Relaxed structures from a DFT study of these cases:
- Al on Ga's site with added H near the interface of amorphous SiO2 on amorphous InGaZnO4
- Al on Ga's site near the interface of amorphous SiO2 on amorphous InGaZnO4

They can include metastable forms and reference structures, such as a clean host or a free molecule. Learned potentials proposed many of the starting structures, and made any amorphous part.

A periodic cell (AlGa19In20O150Si35Zn20, charge +3, net moment 1 μB), relaxed in r2SCAN:
245
Lattice="11 0 0 0 11 0 0 0 26.3236" pbc="T T T"
Si 9.32 10.08 0.093
O 7.632 9.953 0.163
O 4.704 10.24 0.217
O 6.726 1.873 0.418
O 1.57 7.435 0.546
O 9.74 0.54 0.558
O 4.662 3.737 0.605
Zn 0.465 5.762 0.584
Ga 6.288 0.134 0.734
Zn 8.823 2.15 0.651
O 2.165 2.473 0.759
O 2.031 10.364 0.839
In 5.434 5.781 0.928
O 9.553 5.981 1.018
O 10.018 9.022 1.144
O 6.651 7.471 1.182
In 8.649 7.566 1.892
Ga 0.956 8.744 1.865
Zn 3.044 3.853 1.964
In 1.885 0.984 2.211
O 9.076 3.193 2.25
O 1.088 4.715 2.21
O 6.095 10.8 2.52
Zn 4.62 9.393 2.604
O 4.34 5.41 2.698
O 2.752 8.455 2.839
Ga 10.73 3.607 2.905
O 10.997 7.493 3.085
O 6.049 2.852 3.212
O 0.749 10.241 3.18
O 3.519 10.93 3.319
O 0.489 2.018 3.403
O 3.187 2.543 3.466
Zn 7.886 2.466 3.54
Zn 3.713 6.996 3.732
O 8.207 8.551 3.689
Ga 5.583 4.524 3.801
O 7.052 5.641 3.947
Zn 0.857 5.921 3.853
Zn 7.411 10.275 3.887
In 5.041 1.209 3.987
Ga 2.281 9.819 4.153
O 8.569 0.808 4.309
O 5.183 8.248 4.253
O 10.4 4.537 4.537
In 10.677 0.588 4.703
In 10.005 8.177 4.792
O 2.444 6.164 4.947
Zn 6.868 7.417 4.865
Ga 2.593 2.22 5.181
O 6.157 10.877 5.297
O 1.798 0.57 5.442
In 8.443 4.955 5.392
O 4.809 4.604 5.472
O 7.332 3.157 5.637
O 2.735 9.007 5.724
O 10.689 9.809 5.799
O 4.307 1.9 5.943
O 8.61 6.986 5.891
Zn 5.01 9.301 5.963
O 0.205 7.004 6.143
O 1.907 3.557 6.312
Zn 10.904 3.67 6.347
Ga 3.194 4.992 6.289
In 7.934 1.243 6.414
O 10.131 1.861 6.363
Ga 1.928 7.511 6.48
Ga 5.665 3.504 6.745
O 6.231 7.936 6.922
O 9.452 4.768 7.317
In 2.065 10.486 7.258
O 3.046 6.402 7.45
O 8.256 10.465 7.402
Ga 10.033 6.618 7.555
Zn 10.103 9.789 7.647
O 4.322 10.155 7.59
Ga 4.568 0.976 7.658
O 6.183 1.839 7.697
O 6.591 4.886 7.737
Ga 7.549 8.832 7.845
O 4.03 3.905 7.9
O 1.585 8.64 8.191
O 2.814 1.244 8.288
Zn 10.386 1.667 8.351
Ga 2.417 3.043 8.426
Zn 5.681 6.621 8.365
O 9.231 8.116 8.352
O 0.361 0.012 8.482
O 8.518 2.193 8.562
Ga 7.998 4.021 8.616
O 0.581 3.236 8.748
O 0.379 6.133 8.814
In 2.305 6.947 9.393
Ga 6.862 1.463 9.544
O 4.367 7.657 9.487
O 6.885 9.16 9.552
Ga 10.807 4.638 9.709
O 5.108 0.698 9.788
Zn 4.869 4.138 9.78
In 4.813 9.614 9.792
Zn 0.965 9.607 9.947
O 6.639 3.296 10.033
O 8.963 4.891 9.958
O 3.154 3.06 10.237
O 6.315 6.178 10.4
O 3.542 5.575 10.546
O 2.854 10.095 10.734
O 10.303 10.296 10.707
In 3.108 1.12 10.844
In 8.452 9.376 10.858
O 7.773 0.754 11.06
O 1.397 8.019 11.08
Ga 7.948 5.902 11.178
O 0.618 4.984 11.326
Ga 4.8 6.779 11.299
O 9.892 2.624 11.386
Ga 10.511 0.899 11.647
Zn 2.485 4.288 11.554
O 9.004 7.335 11.637
In 7.877 2.839 11.833
O 1.249 1.464 11.876
O 4.824 8.532 12.063
In 0.202 6.886 12.365
O 5.757 2.581 12.508
O 7.591 4.772 12.592
Zn 10.902 3.796 12.704
In 2.734 8.982 12.732
O 7.508 9.377 12.741
O 3.61 1.066 12.954
O 4.541 5.789 13.054
O 9.891 0.017 13.219
Zn 7.88 0.242 13.258
O 2.383 4.278 13.443
O 2.192 6.979 13.416
Si 5.084 1.423 13.487
Al 5.76 9.175 13.526
O 5.915 0.049 13.573
O 10.29 5.472 13.621
Zn 8.514 7.9 13.591
O 10.423 8.406 13.632
In 5.939 4.373 13.845
O 1.33 10.258 13.788
O 8.216 2.063 13.893
Si 3.08 5.685 13.899
In 1.736 1.489 13.952
Si 10.761 9.912 14.086
O 10.867 2.556 14.158
O 6.588 7.857 14.464
O 4.119 9.257 14.468
O 5.166 2.532 14.689
Si 9.42 2.501 14.925
Si 9.744 5.43 15.147
O 8.626 6.648 15.286
O 9.035 4.004 15.405
O 6.33 5.34 15.524
O 3.442 5.683 15.471
Si 6.984 6.774 15.633
O 10.239 10.069 15.606
O 2.372 1.909 15.786
Si 4.062 9.665 16.071
O 9.589 1.538 16.195
O 10.963 5.646 16.154
O 5.334 10.643 16.254
O 2.726 10.441 16.534
O 7.832 10.696 16.588
Si 9.416 10.995 16.657
O 4.398 3.711 16.978
Si 3.585 5.102 16.989
O 4.276 8.404 17.032
Si 2.507 0.977 17.087
O 6.694 7.363 17.096
Si 6.448 0.18 17.29
O 6.281 1.792 17.381
O 2.08 4.905 17.57
Si 0.558 5.458 17.643
Si 4.941 2.538 17.942
Si 5.27 7.461 17.895
O 1.2 1.069 18.018
O 3.77 1.417 18.012
O 4.457 6.071 17.962
O 9.973 10.731 18.134
O 0.551 6.938 18.296
O 10.601 4.471 18.5
O 6.312 10.558 18.773
Si 10.959 0.711 18.976
O 10.064 2.016 19.316
O 5.691 8.066 19.339
O 5.314 3.138 19.396
O 2.561 8.011 19.665
Si 10.348 3.525 19.79
Si 1.086 7.337 19.756
Si 5.772 9.588 19.942
O 0.479 0.005 20.318
O 3.113 4.108 20.423
O 4.245 9.91 20.381
O 0.096 8.397 20.471
O 1.202 5.998 20.648
O 0.668 3.453 20.712
Si 4.686 3.884 20.669
O 9.124 4.084 20.724
O 5.312 5.363 20.902
Si 3.271 8.747 20.931
Si 1.744 4.561 21.125
Si 0.586 9.722 21.281
O 6.64 9.742 21.291
O 4.037 7.612 21.812
O 2.106 9.465 21.791
O 4.921 3.014 22.014
Si 5.03 6.381 22.125
Si 8.809 3.939 22.301
O 6.482 6.963 22.503
O 7.504 3.035 22.559
O 10.702 9.961 22.591
O 1.931 4.656 22.724
Si 6.648 10.354 22.809
O 5.992 0.831 22.862
O 8.915 8.047 22.885
Si 6.061 2.426 22.989
O 10.13 3.366 23.043
O 8.556 5.39 23.072
O 8.218 10.59 23.166
Si 7.881 6.877 23.254
O 4.396 5.514 23.375
Si 9.398 9.525 23.388
Si 2.943 4.998 23.917
O 5.955 9.395 23.897
O 5.745 2.863 24.529
Si 10.582 3.377 24.595
O 2.986 3.637 24.822
O 2.369 6.271 24.768
O 0.748 2.295 24.853
O 7.622 6.932 24.875
O 9.759 9.528 24.966
O 2.839 9.032 25.113
O 2.997 0.861 25.195
O 10.902 4.881 25.188
O 9.164 3.123 25.394
Si 2.259 2.317 25.457
In 8.718 5.243 25.62
In 6.185 8.414 25.638
Si 2.767 7.514 25.724
Si 3.129 10.41 25.948
Si 5.948 3.189 26.091
O 4.324 7.24 26.205
O 6.896 4.52 26.319

A periodic cell (AlGa19In20O150Si35Zn20, charge +4), relaxed in r2SCAN:
245
Lattice="11 0 0 0 11 0 0 0 26.3236" pbc="T T T"
Si 9.304 10.08 0.107
O 7.618 9.953 0.166
O 4.716 10.239 0.174
O 6.728 1.877 0.427
O 1.562 7.446 0.534
O 9.726 0.54 0.57
O 4.659 3.737 0.598
Zn 0.459 5.772 0.58
Ga 6.28 0.14 0.731
Zn 8.822 2.156 0.657
O 2.177 2.479 0.75
O 2.045 10.365 0.833
In 5.418 5.782 0.913
O 9.542 5.99 1.004
O 6.62 7.48 1.188
O 10 9.021 1.158
In 8.617 7.56 1.879
Ga 0.956 8.743 1.858
Zn 3.039 3.854 1.965
In 1.898 0.987 2.2
O 9.062 3.211 2.249
O 1.085 4.718 2.199
O 6.088 10.789 2.514
Zn 4.635 9.377 2.615
O 4.336 5.406 2.692
O 2.778 8.451 2.832
Ga 10.727 3.611 2.891
O 0.018 7.489 3.077
O 6.039 2.852 3.202
O 0.756 10.228 3.175
O 3.529 10.927 3.316
O 0.469 2.007 3.356
O 3.17 2.535 3.465
Zn 7.879 2.481 3.547
Zn 3.718 6.986 3.733
O 8.198 8.551 3.68
Ga 5.584 4.526 3.795
O 7.05 5.645 3.95
Zn 0.864 5.915 3.851
Zn 7.423 10.281 3.867
In 5.045 1.206 3.992
Ga 2.292 9.815 4.141
O 8.574 0.814 4.297
O 5.193 8.228 4.269
O 10.41 4.532 4.53
In 10.684 0.595 4.679
In 10.014 8.187 4.764
O 2.448 6.16 4.949
Zn 6.88 7.418 4.886
Ga 2.598 2.215 5.19
O 6.184 10.873 5.288
O 1.786 0.567 5.432
In 8.451 4.948 5.388
O 4.808 4.59 5.466
O 7.348 3.151 5.607
O 2.716 9.013 5.718
O 10.595 9.839 5.794
O 4.304 1.884 5.94
O 8.616 6.984 5.855
Zn 5.028 9.304 5.961
O 0.21 7.027 6.124
O 1.916 3.557 6.317
Zn 10.917 3.674 6.337
Ga 3.202 4.989 6.294
In 7.949 1.231 6.394
O 10.15 1.858 6.356
Ga 1.938 7.508 6.471
Ga 5.676 3.506 6.741
O 6.255 7.936 6.927
O 9.482 4.786 7.309
In 2.06 10.491 7.258
O 3.062 6.41 7.444
Ga 10.046 6.637 7.537
O 8.193 10.52 7.542
O 6.192 1.832 7.645
Zn 10.064 9.825 7.649
O 4.321 10.139 7.575
Ga 4.568 0.964 7.669
O 6.621 4.901 7.696
O 4.053 3.916 7.914
Ga 7.546 8.829 7.898
O 1.599 8.648 8.197
O 2.808 1.247 8.272
O 9.245 8.129 8.316
Zn 10.41 1.674 8.351
Ga 2.444 3.044 8.443
Zn 5.671 6.592 8.352
O 0.352 0.002 8.496
O 8.552 2.219 8.504
Ga 8.004 4.03 8.613
O 0.602 3.244 8.768
O 0.396 6.158 8.796
Ga 6.886 1.43 9.44
In 2.312 6.964 9.388
O 4.39 7.619 9.493
O 6.877 9.042 9.618
O 5.111 0.678 9.718
Ga 10.801 4.671 9.664
Zn 4.903 4.136 9.828
In 4.811 9.589 9.778
Zn 0.953 9.612 9.945
O 6.677 3.256 9.966
O 8.965 4.907 9.95
O 3.195 3.055 10.249
O 6.246 6.023 10.436
O 3.46 5.589 10.583
O 2.867 10.095 10.727
O 10.345 10.296 10.801
O 7.751 0.663 10.922
In 3.154 1.115 10.889
In 8.423 9.485 10.913
O 1.38 8.023 11.078
Ga 7.913 5.844 11.211
O 0.543 4.967 11.336
Ga 4.775 6.731 11.337
O 9.819 2.528 11.402
Zn 2.388 4.268 11.511
O 8.922 7.324 11.667
Ga 10.595 0.877 11.767
In 7.793 2.697 11.816
O 1.287 1.582 11.904
O 4.817 8.498 12.074
O 5.762 2.482 12.401
In 0.175 6.903 12.368
Zn 10.626 3.834 12.628
O 7.621 4.656 12.6
In 2.722 8.963 12.732
O 7.529 9.423 12.835
O 3.612 1.065 12.992
O 4.556 5.693 13.062
O 9.883 0.015 13.306
O 2.427 4.159 13.44
O 2.199 6.877 13.365
Si 5.101 1.455 13.513
Al 5.739 9.168 13.532
O 5.914 0.043 13.614
Zn 7.897 0.186 13.597
O 10.254 5.489 13.633
Zn 8.494 7.877 13.6
O 10.39 8.391 13.662
O 1.339 10.197 13.716
In 1.898 1.988 13.926
In 5.945 4.22 13.868
Si 3.1 5.611 13.889
O 8.199 2.047 13.978
O 10.835 2.638 14.115
Si 10.809 9.89 14.113
O 6.565 7.802 14.41
O 4.125 9.233 14.478
O 5.08 2.494 14.741
Si 9.437 2.522 14.961
Si 9.728 5.442 15.17
O 8.597 6.646 15.306
O 9.032 4.013 15.455
O 6.314 5.3 15.5
O 3.405 5.632 15.469
Si 6.945 6.739 15.604
O 10.317 10.05 15.651
O 2.194 2.024 15.897
Si 4.058 9.691 16.063
O 9.694 1.546 16.205
O 10.96 5.678 16.155
O 5.369 10.611 16.261
O 2.735 10.522 16.459
O 7.873 10.753 16.488
Si 9.472 0.001 16.654
O 4.418 3.743 17.035
Si 3.556 5.099 17.003
O 6.62 7.372 17.041
Si 2.477 1.004 17.105
O 4.21 8.449 17.064
Si 6.492 0.184 17.26
O 6.302 1.788 17.386
O 2.054 4.892 17.581
Si 0.546 5.486 17.647
Si 4.966 2.538 17.948
Si 5.225 7.487 17.882
O 3.775 1.434 17.982
O 4.401 6.105 17.959
O 1.221 1.004 18.11
O 9.939 10.748 18.163
O 0.579 6.97 18.289
O 10.565 4.523 18.503
O 6.413 10.535 18.737
Si 10.92 0.721 19.018
O 10.052 2.056 19.294
O 5.704 8.07 19.317
O 5.337 3.104 19.417
O 2.596 8.055 19.642
Si 1.131 7.361 19.745
Si 10.326 3.564 19.787
Si 5.825 9.593 19.907
O 4.302 9.944 20.344
O 0.383 0.04 20.392
O 3.112 4.057 20.412
O 0.142 8.411 20.478
O 1.272 6.016 20.622
O 0.651 3.486 20.698
Si 4.687 3.87 20.672
O 9.108 4.108 20.733
O 5.28 5.367 20.883
Si 3.313 8.794 20.903
Si 1.757 4.563 21.108
Si 0.607 9.732 21.305
O 6.686 9.741 21.264
O 4.061 7.653 21.793
O 2.154 9.539 21.75
O 4.927 3.02 22.027
Si 5.025 6.395 22.104
Si 8.808 3.948 22.311
O 6.489 6.953 22.474
O 7.51 3.038 22.567
O 1.933 4.659 22.708
O 10.765 9.901 22.652
O 6.021 0.827 22.843
Si 6.694 10.361 22.777
O 8.916 8.039 22.892
Si 6.07 2.423 22.991
O 10.133 3.372 23.042
O 8.552 5.39 23.103
O 8.267 10.597 23.129
Si 7.869 6.88 23.259
O 4.386 5.54 23.36
Si 9.419 9.506 23.4
Si 2.94 5.008 23.904
O 6.016 9.387 23.865
O 5.747 2.844 24.533
Si 10.587 3.378 24.593
O 0.755 2.301 24.848
O 2.991 3.648 24.81
O 2.353 6.276 24.755
O 7.593 6.94 24.876
O 9.738 9.521 24.984
O 2.834 9.038 25.095
O 3.001 0.868 25.183
O 10.897 4.886 25.186
Si 2.268 2.326 25.448
O 9.173 3.124 25.399
In 8.709 5.246 25.604
In 6.164 8.426 25.637
Si 2.756 7.521 25.707
Si 3.131 10.415 25.93
Si 5.949 3.187 26.091
O 4.314 7.243 26.184
O 6.891 4.522 26.313

A periodic cell (AlGa19In20O150Si35Zn20, charge -1, net moment 1 μB), relaxed in r2SCAN:
245
Lattice="11 0 0 0 11 0 0 0 26.3236" pbc="T T T"
O 4.777 10.314 0.032
Si 9.327 10.071 0.111
O 7.636 9.976 0.165
O 9.782 0.547 0.417
O 6.744 1.895 0.4
O 1.555 7.485 0.513
Zn 8.86 2.143 0.626
O 4.65 3.739 0.572
Zn 0.471 5.782 0.6
Ga 6.296 0.162 0.737
O 2.166 2.517 0.729
O 2.132 10.454 0.81
In 5.412 5.801 0.947
O 9.57 6.021 1.009
O 6.67 7.464 1.153
O 10.003 9.032 1.184
Ga 0.921 8.708 1.927
Zn 3.007 3.886 1.994
In 8.653 7.553 1.951
In 1.916 1.01 2.209
O 9.054 3.241 2.19
O 1.078 4.739 2.206
O 6.077 10.782 2.496
O 4.309 5.399 2.69
Zn 4.644 9.368 2.72
O 2.707 8.45 2.84
Ga 10.701 3.619 2.874
O 10.954 7.473 3.103
O 0.747 10.248 3.143
O 6.019 2.851 3.17
O 0.454 2.015 3.323
O 3.533 10.923 3.331
O 3.152 2.534 3.448
Zn 7.877 2.492 3.497
O 8.173 8.544 3.717
Ga 5.578 4.519 3.799
Zn 3.674 6.99 3.752
O 7.041 5.64 3.926
Zn 0.812 5.911 3.928
Zn 7.42 10.289 3.881
In 5.054 1.208 4.015
O 8.575 0.826 4.244
Ga 2.262 9.842 4.159
O 5.145 8.212 4.264
O 10.383 4.528 4.517
In 10.659 0.61 4.67
In 9.976 8.187 4.826
Zn 6.843 7.401 4.904
O 2.435 6.138 4.953
Ga 2.579 2.219 5.183
O 6.174 10.886 5.292
O 1.773 0.567 5.398
In 8.422 4.94 5.398
O 4.791 4.587 5.465
O 7.306 3.148 5.592
O 2.675 9.012 5.716
O 10.622 9.844 5.799
O 4.28 1.895 5.928
O 8.62 6.957 5.904
Zn 5.038 9.31 5.973
O 0.218 6.998 6.123
O 10.128 1.86 6.326
O 1.889 3.563 6.294
Zn 10.89 3.653 6.341
Ga 3.181 4.985 6.3
In 7.938 1.228 6.369
Ga 1.922 7.528 6.527
Ga 5.659 3.502 6.746
O 6.22 7.925 6.94
O 9.471 4.759 7.317
In 2.006 10.491 7.256
O 3.057 6.397 7.459
Ga 10.015 6.623 7.52
O 8.183 10.49 7.484
O 6.159 1.821 7.63
O 4.264 10.141 7.582
Ga 4.53 0.962 7.667
O 6.613 4.901 7.682
Zn 10.053 9.829 7.669
O 4.029 3.906 7.918
Ga 7.534 8.807 7.877
O 2.771 1.26 8.224
O 1.603 8.617 8.194
O 9.234 8.12 8.323
Zn 10.387 1.659 8.351
Zn 5.661 6.594 8.362
O 8.512 2.2 8.478
Ga 2.42 3.035 8.462
O 0.344 10.996 8.487
Ga 7.987 4.012 8.61
O 0.583 3.243 8.766
O 0.376 6.157 8.796
Ga 6.855 1.438 9.425
In 2.303 6.952 9.414
O 4.372 7.619 9.518
O 6.847 9.056 9.588
O 5.063 0.701 9.703
Ga 10.792 4.668 9.665
In 4.779 9.603 9.726
Zn 4.87 4.113 9.844
O 6.648 3.274 9.944
O 8.957 4.877 9.954
Zn 0.955 9.629 9.98
O 3.16 3.033 10.263
O 6.279 6.063 10.446
O 3.489 5.56 10.602
O 2.878 10.098 10.759
O 10.325 10.282 10.85
O 7.699 0.66 10.89
In 8.38 9.558 10.878
In 3.168 1.113 10.962
O 1.405 7.996 11.105
Ga 7.929 5.821 11.228
O 0.552 4.961 11.332
Ga 4.79 6.734 11.332
O 9.784 2.5 11.414
Zn 2.383 4.261 11.537
O 8.97 7.276 11.668
Ga 10.578 0.866 11.788
In 7.753 2.661 11.8
O 1.278 1.565 11.951
O 4.814 8.476 12.103
In 0.151 6.896 12.349
O 5.729 2.463 12.369
Zn 10.596 3.811 12.605
O 7.614 4.628 12.608
In 2.724 8.927 12.727
O 7.514 9.409 12.784
O 3.607 1.094 13.058
O 4.572 5.687 13.09
O 9.922 0.032 13.38
O 2.197 6.858 13.402
Si 5.121 1.478 13.543
O 2.451 4.151 13.473
Zn 8.5 7.89 13.546
Al 5.765 9.179 13.517
O 5.904 0.046 13.621
Zn 7.898 0.18 13.561
O 10.25 5.476 13.638
O 10.401 8.376 13.696
O 1.374 10.146 13.764
In 5.949 4.172 13.895
Si 3.118 5.607 13.899
In 1.892 1.996 13.97
O 8.207 2.053 13.988
O 10.848 2.663 14.146
Si 10.833 9.875 14.13
O 6.582 7.841 14.456
O 4.14 9.221 14.488
O 5.138 2.461 14.803
Si 9.444 2.519 14.955
Si 9.724 5.433 15.162
O 8.611 6.636 15.337
O 9.048 4.005 15.498
O 6.311 5.317 15.503
O 3.404 5.642 15.494
Si 6.96 6.746 15.6
O 10.362 10.026 15.692
O 2.117 2.005 15.951
O 10.975 5.675 16.144
Si 4.08 9.685 16.052
O 9.697 1.541 16.216
O 5.385 10.608 16.279
O 2.759 10.501 16.483
O 7.898 10.735 16.518
Si 9.498 10.996 16.649
Si 3.577 5.112 17.015
Si 2.486 0.988 17.113
O 4.393 3.739 17.065
O 6.663 7.358 17.068
O 4.243 8.449 17.072
Si 6.512 0.185 17.255
O 6.33 1.788 17.404
O 2.071 4.937 17.621
Si 0.554 5.498 17.627
Si 4.968 2.521 17.928
Si 5.26 7.486 17.873
O 3.799 1.405 17.989
O 4.428 6.11 17.979
O 1.288 0.922 18.2
O 9.951 10.742 18.173
O 0.548 6.987 18.278
O 10.582 4.531 18.497
O 6.435 10.542 18.743
Si 10.944 0.692 19.033
O 10.095 2.048 19.284
O 5.721 8.073 19.324
O 5.352 3.079 19.411
O 2.586 8.097 19.599
Si 1.139 7.372 19.716
Si 10.349 3.557 19.765
Si 5.849 9.598 19.905
O 4.322 9.95 20.342
O 0.31 0.02 20.448
O 3.128 4.018 20.427
O 0.149 8.389 20.494
O 1.327 6.021 20.569
O 0.665 3.503 20.691
Si 4.709 3.839 20.664
O 9.115 4.081 20.697
O 5.286 5.344 20.866
Si 3.321 8.802 20.868
Si 1.78 4.572 21.095
Si 0.604 9.711 21.33
O 6.714 9.759 21.253
O 4.048 7.631 21.736
O 2.169 9.543 21.727
O 4.959 2.991 22.017
Si 5.028 6.39 22.073
Si 8.822 3.947 22.284
O 6.488 6.956 22.421
O 7.537 3.012 22.535
O 1.935 4.716 22.688
O 10.812 9.825 22.71
O 8.906 8.028 22.844
Si 6.742 10.345 22.784
O 6.063 0.813 22.869
Si 6.102 2.413 23
O 10.157 3.407 23.014
O 8.54 5.398 23
O 8.322 10.59 23.104
Si 7.861 6.868 23.228
O 4.39 5.548 23.329
Si 9.429 9.465 23.419
O 6.082 9.338 23.836
Si 2.932 5.064 23.899
O 5.77 2.872 24.518
Si 10.578 3.433 24.587
O 2.376 6.364 24.705
O 0.753 2.35 24.816
O 2.976 3.706 24.792
O 7.592 6.91 24.833
O 9.707 9.408 24.998
O 3.007 0.934 25.117
O 2.845 9.093 25.077
O 10.918 4.927 25.169
O 9.149 3.161 25.345
Si 2.259 2.374 25.438
In 8.716 5.261 25.664
Si 2.761 7.582 25.712
In 6.196 8.451 25.657
Si 3.173 10.487 25.895
Si 5.953 3.206 26.094
O 4.312 7.279 26.192
O 6.877 4.55 26.301

A periodic cell (AlGa19In20O150Si35Zn20), relaxed in r2SCAN:
245
Lattice="11 0 0 0 11 0 0 0 26.3236" pbc="T T T"
Si 9.329 10.102 0.113
O 4.767 10.317 0.065
O 7.636 9.989 0.181
O 6.733 1.914 0.413
O 9.771 0.575 0.451
O 1.561 7.498 0.526
Zn 8.851 2.174 0.629
O 4.654 3.772 0.578
Zn 0.461 5.805 0.599
Ga 6.295 0.178 0.739
O 2.176 2.532 0.738
O 2.116 10.457 0.82
In 5.418 5.818 0.937
O 9.556 6.047 1.001
O 6.658 7.49 1.161
O 10.013 9.058 1.18
In 8.648 7.593 1.918
Ga 0.935 8.742 1.913
Zn 3.013 3.904 1.99
In 1.912 1.029 2.208
O 9.054 3.26 2.204
O 1.075 4.758 2.208
O 6.075 10.802 2.502
O 4.323 5.426 2.689
Zn 4.639 9.397 2.716
O 2.729 8.478 2.84
Ga 10.702 3.638 2.88
O 10.972 7.498 3.095
O 0.751 10.267 3.148
O 6.018 2.865 3.175
O 0.459 2.037 3.332
O 3.529 10.952 3.333
Zn 7.876 2.511 3.501
O 3.154 2.56 3.452
O 8.179 8.569 3.692
Ga 5.576 4.534 3.799
Zn 3.682 7.013 3.756
O 7.037 5.652 3.926
Zn 0.817 5.933 3.922
Zn 7.422 10.31 3.88
In 5.053 1.226 4.018
O 8.574 0.847 4.249
Ga 2.265 9.865 4.161
O 5.155 8.238 4.267
O 10.38 4.552 4.518
In 10.661 0.633 4.671
In 9.98 8.204 4.804
O 2.44 6.157 4.946
Zn 6.85 7.424 4.891
Ga 2.579 2.237 5.184
O 6.176 10.905 5.29
O 1.773 0.585 5.402
In 8.419 4.962 5.397
O 4.79 4.606 5.462
O 7.311 3.171 5.584
O 2.674 9.031 5.714
O 10.599 9.864 5.783
O 4.281 1.914 5.926
O 8.616 6.981 5.87
Zn 5.047 9.33 5.98
O 0.216 7.021 6.108
O 10.131 1.884 6.322
O 1.889 3.586 6.285
Zn 10.893 3.678 6.346
Ga 3.181 5.006 6.299
In 7.946 1.258 6.373
Ga 1.918 7.549 6.525
Ga 5.657 3.527 6.747
O 6.231 7.951 6.947
O 9.471 4.791 7.302
In 2.017 10.509 7.26
O 3.049 6.418 7.455
Ga 10.025 6.644 7.512
O 8.188 10.516 7.478
O 6.16 1.847 7.621
O 4.266 10.162 7.58
Ga 4.531 0.984 7.672
O 6.618 4.928 7.668
Zn 10.06 9.848 7.66
O 4.027 3.928 7.912
Ga 7.538 8.84 7.887
O 2.769 1.286 8.212
O 1.592 8.639 8.183
O 9.237 8.139 8.296
Zn 10.386 1.681 8.353
Zn 5.68 6.625 8.379
O 0.344 0.018 8.475
O 8.514 2.233 8.464
Ga 2.419 3.058 8.46
Ga 7.982 4.04 8.611
O 0.581 3.272 8.751
O 0.384 6.175 8.781
Ga 6.85 1.471 9.419
In 2.304 6.982 9.411
O 4.371 7.649 9.512
O 6.857 9.086 9.597
O 5.058 0.727 9.691
Ga 10.793 4.695 9.662
In 4.785 9.629 9.747
O 6.645 3.305 9.935
Zn 4.865 4.133 9.852
O 8.958 4.92 9.935
Zn 0.946 9.659 9.988
O 3.153 3.057 10.255
O 6.278 6.095 10.432
O 3.491 5.583 10.588
O 2.873 10.127 10.75
O 10.316 10.325 10.838
O 7.693 0.691 10.866
In 8.372 9.604 10.91
In 3.157 1.141 10.967
O 1.401 8.023 11.095
Ga 7.928 5.849 11.224
O 0.549 4.99 11.326
Ga 4.789 6.758 11.334
O 9.776 2.533 11.404
Zn 2.381 4.29 11.534
O 8.959 7.311 11.665
Ga 10.57 0.901 11.796
In 7.746 2.668 11.812
O 1.271 1.601 11.945
O 4.815 8.512 12.088
O 5.719 2.486 12.353
In 0.152 6.927 12.352
Zn 10.585 3.846 12.603
O 7.609 4.648 12.591
In 2.724 8.957 12.734
O 7.519 9.445 12.811
O 3.598 1.12 13.053
O 4.572 5.717 13.076
O 9.911 0.058 13.376
O 2.2 6.887 13.389
Si 5.114 1.506 13.535
O 2.452 4.18 13.464
Al 5.758 9.206 13.522
O 5.897 0.074 13.618
O 10.246 5.51 13.634
Zn 8.499 7.91 13.555
Zn 7.891 0.196 13.657
O 10.401 8.407 13.688
O 1.367 10.181 13.747
In 5.951 4.199 13.894
Si 3.119 5.636 13.894
In 1.887 2.029 13.973
O 8.202 2.084 13.993
O 10.842 2.691 14.133
Si 10.83 9.906 14.126
O 6.563 7.856 14.445
O 4.13 9.247 14.482
O 5.132 2.493 14.79
Si 9.444 2.554 14.956
Si 9.722 5.47 15.162
O 8.603 6.671 15.325
O 9.047 4.041 15.492
O 6.313 5.339 15.5
O 3.409 5.666 15.485
Si 6.95 6.773 15.598
O 10.36 10.058 15.687
O 2.109 2.035 15.95
O 10.968 5.714 16.146
Si 4.071 9.71 16.051
O 9.702 1.574 16.211
O 5.384 10.624 16.271
O 2.752 10.532 16.471
O 7.893 10.774 16.485
Si 9.496 0.029 16.646
Si 3.573 5.134 17.011
Si 2.476 1.015 17.113
O 4.389 3.761 17.059
O 6.653 7.388 17.061
O 4.23 8.472 17.067
Si 6.509 0.208 17.248
O 6.32 1.809 17.399
O 2.065 4.959 17.607
Si 0.551 5.527 17.629
Si 4.961 2.545 17.929
Si 5.25 7.512 17.871
O 3.791 1.429 17.988
O 4.423 6.133 17.973
O 1.274 0.945 18.194
O 9.934 10.775 18.172
O 0.555 7.014 18.282
O 10.577 4.563 18.5
O 6.447 10.558 18.733
Si 10.932 0.723 19.034
O 10.086 2.081 19.285
O 5.715 8.097 19.32
O 5.347 3.106 19.409
O 2.592 8.121 19.604
Si 1.145 7.398 19.722
Si 10.343 3.589 19.768
Si 5.851 9.622 19.899
O 4.326 9.982 20.337
O 0.297 0.048 20.447
O 3.124 4.035 20.432
O 0.154 8.414 20.498
O 1.333 6.046 20.578
O 0.658 3.531 20.694
Si 4.706 3.865 20.663
O 9.115 4.119 20.71
O 5.275 5.374 20.865
Si 3.324 8.836 20.869
Si 1.778 4.594 21.098
Si 0.605 9.741 21.328
O 6.711 9.779 21.253
O 4.052 7.67 21.747
O 2.171 9.582 21.723
O 4.964 3.024 22.021
Si 5.023 6.418 22.074
Si 8.826 3.972 22.295
O 6.488 6.973 22.428
O 7.542 3.038 22.55
O 1.933 4.731 22.695
O 10.814 9.85 22.711
Si 6.738 10.37 22.781
O 6.061 0.839 22.87
O 8.907 8.05 22.861
Si 6.103 2.438 22.999
O 10.162 3.43 23.024
O 8.543 5.418 23.041
O 8.317 10.613 23.105
Si 7.858 6.894 23.236
O 4.387 5.576 23.335
Si 9.431 9.494 23.417
O 6.075 9.372 23.844
Si 2.934 5.076 23.9
O 5.77 2.892 24.524
Si 10.58 3.448 24.595
O 2.375 6.364 24.728
O 0.752 2.363 24.834
O 2.981 3.714 24.795
O 7.581 6.94 24.845
O 9.709 9.451 25
O 3.007 0.942 25.137
O 2.845 9.102 25.087
O 10.917 4.941 25.184
Si 2.262 2.388 25.442
O 9.148 3.18 25.35
In 8.716 5.281 25.642
Si 2.763 7.59 25.717
In 6.191 8.473 25.651
Si 3.166 10.493 25.906
Si 5.954 3.227 26.096
O 4.316 7.295 26.199
O 6.885 4.566 26.314
